Relaxed point defects in BiNb3O16Na11K (P1)

Each is one defect in a periodic cell, named by the atoms that it adds and removes. Nearby atoms may have rearranged, and its site needn't be the most stable one. Unless it was free, the lattice is the bulk crystal's, which may come from another functional.

One O vacancy (Bi4K4Na44Nb12O63), relaxed in r2SCAN:
127
Lattice="-0.0396 11.2914 6.5977 -0.1333 11.1007 19.7692 10.7564 26.2478 19.8284" pbc="T T T"
Na 0.568 3.796 3.202
Na 0.621 6.58 4.88
Nb 0.759 9.274 6.555
O 1.846 8.63 7.945
Na 0.612 6.547 8.252
Na 3.46 10.26 8.304
Nb 0.585 12.202 8.409
O 1.709 11.27 9.62
Na 0.709 9.202 9.751
Na 3.345 13.09 9.864
Na 0.765 12.342 11.461
Bi 3.306 15.977 11.47
O 2.101 14.161 11.783
K 0.622 9.429 13.087
O 2.15 11.579 13.147
Nb 3.417 12.971 13.21
Nb 0.509 14.897 13.218
O 4.326 14.958 13.204
O 2.045 16.55 13.213
K 6.149 17.065 13.211
Na 3.377 18.857 13.183
O 2.09 14.154 14.518
O 4.309 17.491 14.827
Na 0.608 12.144 14.874
Na 6.106 19.784 14.891
Nb 3.287 15.943 14.978
O 2.055 16.637 16.204
Na 3.279 18.733 16.423
Na 0.48 14.97 16.573
Na 5.954 22.534 16.596
O 4.732 20.486 16.668
Na 0.637 17.713 18.034
Bi 0.554 12.104 18.063
O 1.68 13.83 18.114
Na 3.236 15.808 18.097
Bi 5.998 19.67 18.084
O 7.13 21.385 18.149
Na 3.319 21.556 18.129
Na 8.688 23.369 18.143
Na 6.078 25.316 18.094
O 2.293 19.438 18.339
O 4.764 17.854 18.385
O 4.442 23.666 18.383
Na 0.565 14.931 19.805
O 2.218 17.01 19.77
Nb 3.169 18.621 19.794
O 4.722 20.267 19.808
Na 6.016 22.539 19.808
O 7.657 24.573 19.792
Nb 8.628 26.175 19.825
O 2.238 19.461 21.179
O 4.419 23.624 21.221
O 7.713 27.011 21.222
Na 0.584 17.709 21.49
Na 3.223 21.56 21.496
Na 6.061 25.26 21.497
Na 8.681 29.13 21.519
O 4.717 20.353 22.818
O 4.372 26.317 22.776
O 10.15 27.83 22.897
Na 0.481 20.535 23.039
Na 5.931 22.492 23.046
Na 3.144 18.675 23.144
Na 3.178 24.339 23.071
Na 8.478 26.3 23.147
Na 5.909 28.112 23.104
Na 8.627 31.903 23.112
O 1.943 16.608 23.227
O 7.396 24.261 23.185
O 1.753 22.482 23.263
O 7.196 30.03 23.293
Na 3.343 21.457 24.691
Na 5.943 25.249 24.711
Na 8.735 29.012 24.738
O 1.683 19.791 24.899
O 5 23.166 25.005
O 7.134 27.325 25.008
O 10.43 30.68 25.016
O 1.52 22.369 26.389
K 3.312 24.444 26.427
O 4.772 26.592 26.358
Nb 6.022 27.971 26.409
O 6.958 29.949 26.409
O 10.256 34.148 26.364
K 8.781 32.007 26.455
O 4.702 29.171 27.714
O 7.06 27.35 27.841
O 10.173 36.704 27.768
O 4.885 23.105 27.878
O 10.391 30.647 27.86
O 6.929 32.502 28.04
O 1.47 24.859 28.051
Na 5.914 25.222 28.139
Na 3.255 27.175 28.073
Na 8.731 28.946 28.143
Na 8.705 34.718 28.065
Nb 5.909 30.952 28.192
O 7.042 30.033 29.379
Na 5.846 28.046 29.68
Na 8.625 31.819 29.722
O 4.418 26.165 29.845
O 9.937 33.732 29.776
Bi 8.666 34.695 31.204
O 4.299 28.801 31.285
Na 5.946 30.885 31.317
O 7.482 32.94 31.575
O 7.489 30.315 32.97
Nb 8.795 31.685 33.05
O 4.895 32.025 32.979
O 10.305 39.516 32.983
Nb 5.845 33.672 33.064
Na 8.476 37.462 33.148
O 9.694 33.538 33.22
O 7.26 35.256 33.217
O 7.393 32.837 34.372
O 9.63 36.168 34.596
Nb 8.588 34.595 34.811
O 7.39 35.318 36.083
Na 8.58 37.393 36.262
O 10.034 39.166 36.478
Na 8.613 40.26 37.953
O 10.088 36.537 38.194
O 7.631 38.117 38.17
O 9.785 42.35 38.2
O 10.05 38.924 39.638
O 9.758 42.236 41.06
O 9.676 44.998 42.658
